Relaxed crystal structures

BaAgP3O9 (P212121), relaxed in r2SCAN+rVV10:
{"group": "P2_12_12_1", "cell": {"a": 5.809, "b": 11.026, "c": 12.287}, "sites": [["Ag", "4a", 0.1026, 0.0125, 0.3674], ["Ba", "4a", 0.0962, 0.389, 0.4179], ["P", "4a", 0.0934, 0.2988, 0.6859], ["P", "4a", 0.1036, 0.6574, 0.6408], ["P", "4a", 0.1164, 0.9173, 0.6323], ["O", "4a", -0.0071, 0.0645, 0.9334], ["O", "4a", 0.0271, 1.0107, 0.5552], ["O", "4a", 0.0899, 0.1826, 0.765], ["O", "4a", 0.0783, 0.407, 0.7734], ["O", "4a", 0.0997, 0.786, 0.5772], ["O", "4a", 0.115, 0.7996, 0.8859], ["O", "4a", 0.1528, 0.0627, 0.1818], ["O", "4a", 0.1708, 0.3613, 0.1959], ["O", "4a", 0.1814, 0.6955, 0.1285]]}

AgPO3 (P21/c), relaxed in r2SCAN+rVV10:
{"group": "P2_1/n", "cell": {"a": 11.622, "b": 5.805, "c": 7.621, "beta": 90.42}, "sites": [["Ag", "4e", -0.0302, 0.3901, 0.1573], ["Ag", "4e", 0.2012, 0.1789, 0.7197], ["P", "4e", 0.1825, 0.997, 0.1037], ["P", "4e", 0.0999, 0.7559, 0.4169], ["O", "4e", 0.1387, 0.9731, 0.3006], ["O", "4e", 0.3158, 1.0509, 0.1397], ["O", "4e", 0.1254, 0.2006, 0.0203], ["O", "4e", 0.1766, 0.7684, 1.0136], ["O", "4e", -0.017, 0.6802, 0.3607], ["O", "4e", 0.1212, 0.823, 0.6036]]}

AgPO3 (P21/c), no spin, relaxed in r2SCAN+rVV10:
{"group": "P2_1/c", "cell": {"a": 4.841, "b": 4.118, "c": 16.284, "beta": 120.55}, "sites": [["Ag", "2c", 0, 0, 0.5], ["Ag", "2b", 0.5, 0, 0], ["P", "4e", 0.0972, 0.0243, 0.3201], ["O", "4e", 0.843, 0.2756, 0.2446], ["O", "4e", 0.9409, -0.1522, 0.3659], ["O", "4e", 0.4107, 0.1926, 0.3825]]}

AgPO3 (P21/c), relaxed in r2SCAN:
{"group": "P2_1/c", "cell": {"a": 5.199, "b": 4.219, "c": 16.417, "beta": 123.43}, "sites": [["Ag", "2c", 0, 0, 0.5], ["Ag", "2b", 0.5, 0, 0], ["P", "4e", 0.1012, 0.0206, 0.3214], ["O", "4e", 0.8582, 0.2717, 0.2441], ["O", "4e", 0.9561, 0.8578, 0.3671], ["O", "4e", 0.4096, 0.1753, 0.3861]]}

AgPO3 (P212121), relaxed in r2SCAN+rVV10:
{"group": "P2_12_12_1", "cell": {"a": 13.122, "b": 5.098, "c": 4.152}, "sites": [["Ag", "4a", 0.5075, 0.0877, 0.5852], ["P", "4a", 0.3252, 0.0063, 0.0981], ["O", "4a", 0.2493, 0.1409, 0.35], ["O", "4a", 0.3798, 0.2221, 0.9267], ["O", "4a", 0.3865, 0.7993, 0.2658]]}

AgPO3 (C2221), no spin, relaxed in r2SCAN+rVV10:
{"group": "C222_1", "cell": {"a": 6.255, "b": 11.44, "c": 4.155}, "sites": [["Ag", "4b", 0, 0.1835, 0.25], ["P", "4b", 0, 0.5865, 0.25], ["O", "4a", 0.6152, 0, 0], ["O", "8c", 0.1728, 0.3474, 0.5817]]}

AgPO3 (P212121), relaxed in r2SCAN+rVV10:
{"group": "P2_12_12_1", "cell": {"a": 4.136, "b": 5.081, "c": 12.193}, "sites": [["Ag", "4a", 0.1955, 0.2218, 0.3224], ["P", "4a", 0.1265, 0.8349, 0.5751], ["O", "4a", 0.0352, 0.1988, 0.8308], ["O", "4a", 0.1172, 0.3697, 0.026], ["O", "4a", 0.2276, 0.9009, 0.0924]]}

AgPO3 (P212121), relaxed in r2SCAN:
{"group": "P2_12_12_1", "cell": {"a": 4.239, "b": 5.326, "c": 12.353}, "sites": [["Ag", "4a", 0.3426, 0.2209, 0.352], ["P", "4a", 0.254, 0.8176, 0.5767], ["O", "4a", -0.0987, 0.1679, 0.8364], ["O", "4a", -0.0141, 0.3622, 0.023], ["O", "4a", 0.1159, 0.929, 0.1015]]}

AgPO3 (P212121), no spin, relaxed in r2SCAN+rVV10:
{"group": "P2_12_12_1", "cell": {"a": 4.137, "b": 5.08, "c": 12.195}, "sites": [["Ag", "4a", 0.1947, 0.2216, 0.3222], ["P", "4a", 0.1265, 0.835, 0.5751], ["O", "4a", 0.0351, 0.1989, 0.8308], ["O", "4a", 0.1171, 0.3696, 0.026], ["O", "4a", 0.2277, 0.9007, 0.0924]]}
